Relaxed structures: Fd-3m ZrW2(111) on P6/mmm CoSn(0001)

1 cell of ZrW2(111) on 1 of CoSn(0001), with [1-10] along [11-20]; the film is strained by −2.8% and −2.8% in the plane and +2.0% along its normal. The learned potential PET-MAD placed the film on the substrate, for up to three pairs of terminations. DFT then relaxed up to 6 Å on each side of the interface, with the rest of the substrate held and the rest of the film rigid, and the same atoms of each slab alone.

The interface (9 Co, 9 Sn, 12 W and 6 Zr atoms), relaxed in r2SCAN+rVV10:
36
Lattice="5.2309 0 0 -2.6155 4.5301 0 0 0 38.4" pbc="T T F"
Sn 2.616 1.513 7.085
Sn 0 3.023 7.085
Co 2.614 0.002 9.222
Sn 5.229 0 9.185
Co -1.309 2.268 9.223
Co 1.306 2.264 9.222
Sn 2.617 1.511 11.303
Sn 0 3.023 11.304
Co 2.627 0.003 13.39
Co -1.304 2.261 13.388
Co 1.308 2.267 13.369
Sn -2.607 4.529 13.399
Sn 2.599 1.522 15.472
Sn 0.003 3.021 15.466
Co 1.32 2.246 17.614
Co -1.37 2.413 17.571
Co -0.149 4.515 17.579
Sn 4.968 0.145 17.693
W 0.219 2.849 19.709
W 1.592 0.563 19.798
W 2.886 2.803 19.786
Zr 4.174 0.566 21.404
W 1.547 2.083 22.018
Zr -1.072 3.594 22.548
W 0.239 1.325 24.241
W 2.86 1.324 24.247
W 1.549 3.592 24.24
Zr -1.064 3.589 25.933
W 4.168 0.568 26.497
Zr 1.553 2.079 27.046
W -1.06 2.074 28.736
W -2.371 4.345 28.735
W 0.25 4.345 28.738
Zr 1.563 2.078 30.375
W -1.058 3.585 30.9
Zr 4.176 0.571 31.385

The strained slab of Fd-3m ZrW2(111) alone (12 W and 6 Zr atoms), relaxed in r2SCAN+rVV10:
18
Lattice="5.2309 0 0 -2.6155 4.5301 0 0 0 25.6" pbc="T T F"
W 1.471 0.584 6.981
W 0.172 2.889 7.031
W 2.815 2.895 6.981
Zr 4.104 0.611 8.528
W 1.499 2.115 9.188
Zr -1.134 3.635 9.698
W 0.177 1.365 11.41
W 2.798 1.365 11.411
W 1.487 3.635 11.41
Zr -1.127 3.631 13.105
W 4.105 0.61 13.67
Zr 1.49 2.121 14.219
W -1.122 2.116 15.909
W -2.433 4.388 15.908
W 0.188 4.387 15.911
Zr 1.5 2.12 17.548
W -1.121 3.627 18.072
Zr 4.114 0.613 18.558

The interface (9 Co, 9 Sn, 12 W and 6 Zr atoms), relaxed in r2SCAN+rVV10:
36
Lattice="5.2309 0 0 -2.6155 4.5301 0 0 0 38.4" pbc="T T F"
Sn 2.616 1.513 7.366
Sn 0 3.023 7.366
Co 2.614 0.002 9.503
Sn 5.229 0 9.466
Co -1.309 2.268 9.504
Co 1.306 2.264 9.503
Sn 2.617 1.511 11.584
Sn 0 3.023 11.585
Co 2.614 0.012 13.647
Co 1.316 2.262 13.647
Co 3.914 2.262 13.647
Sn -0.001 0.002 13.802
Sn -0.002 3.022 15.726
Sn 2.612 1.513 15.777
Sn 5.228 0.002 16.813
Co -1.299 2.284 17.996
Co 1.278 2.273 17.996
Co 0.001 4.511 17.996
Zr 5.218 0.004 19.553
W 2.604 1.514 19.888
Zr -0.014 3.025 20.479
W 1.295 0.76 22.192
W 3.907 0.761 22.193
W 2.601 3.023 22.192
Zr -0.018 3.027 23.875
W 5.214 0.006 24.442
Zr 2.594 1.519 25.011
W -0.02 1.515 26.692
W -1.329 3.784 26.69
W 1.288 3.784 26.692
Zr 2.595 1.516 28.373
W -0.02 3.027 28.91
Zr 5.211 0.004 29.547
W 2.592 0.019 31.074
W 1.309 2.262 31.071
W 3.894 2.253 31.075

The strained slab of Fd-3m ZrW2(111) alone (12 W and 6 Zr atoms), relaxed in r2SCAN+rVV10:
18
Lattice="5.2309 0 0 -2.6155 4.5301 0 0 0 25.6" pbc="T T F"
Zr 5.206 0.007 6.991
W 2.588 1.518 7.472
Zr -0.032 3.031 8.068
W 1.278 0.761 9.687
W 3.897 0.762 9.686
W 2.588 3.031 9.687
Zr -0.029 3.028 11.362
W 5.199 0.01 11.925
Zr 2.583 1.52 12.494
W -0.031 1.516 14.175
W -1.34 3.785 14.174
W 1.278 3.785 14.175
Zr 2.584 1.517 15.856
W -0.03 3.028 16.393
Zr 5.201 0.006 17.03
W 2.582 0.021 18.557
W 1.298 2.263 18.555
W 3.883 2.254 18.558

The interface (9 Co, 9 Sn, 12 W and 6 Zr atoms), relaxed in r2SCAN+rVV10:
36
Lattice="5.2309 0 0 -2.6155 4.5301 0 0 0 38.4" pbc="T T F"
Sn 0.001 3.019 6.851
Sn 0.001 0 8.623
Co 2.615 0.074 8.838
Co 1.374 2.226 8.839
Co 3.856 2.228 8.838
Sn 0.001 3.021 10.849
Sn 2.616 1.511 10.943
Sn 0 0 12.981
Co 2.615 0 12.981
Co -1.308 2.265 12.981
Co 1.308 2.265 12.981
Sn -0.001 3.021 15.039
Sn 2.617 1.51 15.116
Co -1.228 2.311 17.128
Co 1.231 2.31 17.118
Co 0.001 4.44 17.128
Sn 0 0.001 17.27
Sn 2.609 1.515 18.961
W -0.006 1.52 19.921
W -1.317 3.782 19.933
W 1.298 3.778 19.921
Zr 2.612 1.514 21.799
W -0.003 3.024 22.226
Zr 5.222 0.008 22.769
W 2.607 0.005 24.489
W 1.302 2.271 24.487
W 3.917 2.275 24.489
Zr 5.225 0.006 26.176
W 2.611 1.515 26.741
Zr -0.004 3.026 27.289
W 1.309 0.762 28.981
W 3.919 0.762 28.978
W 2.614 3.021 28.979
Zr 0.006 3.025 30.618
W 0 0.002 31.143
Zr 2.619 1.518 31.628
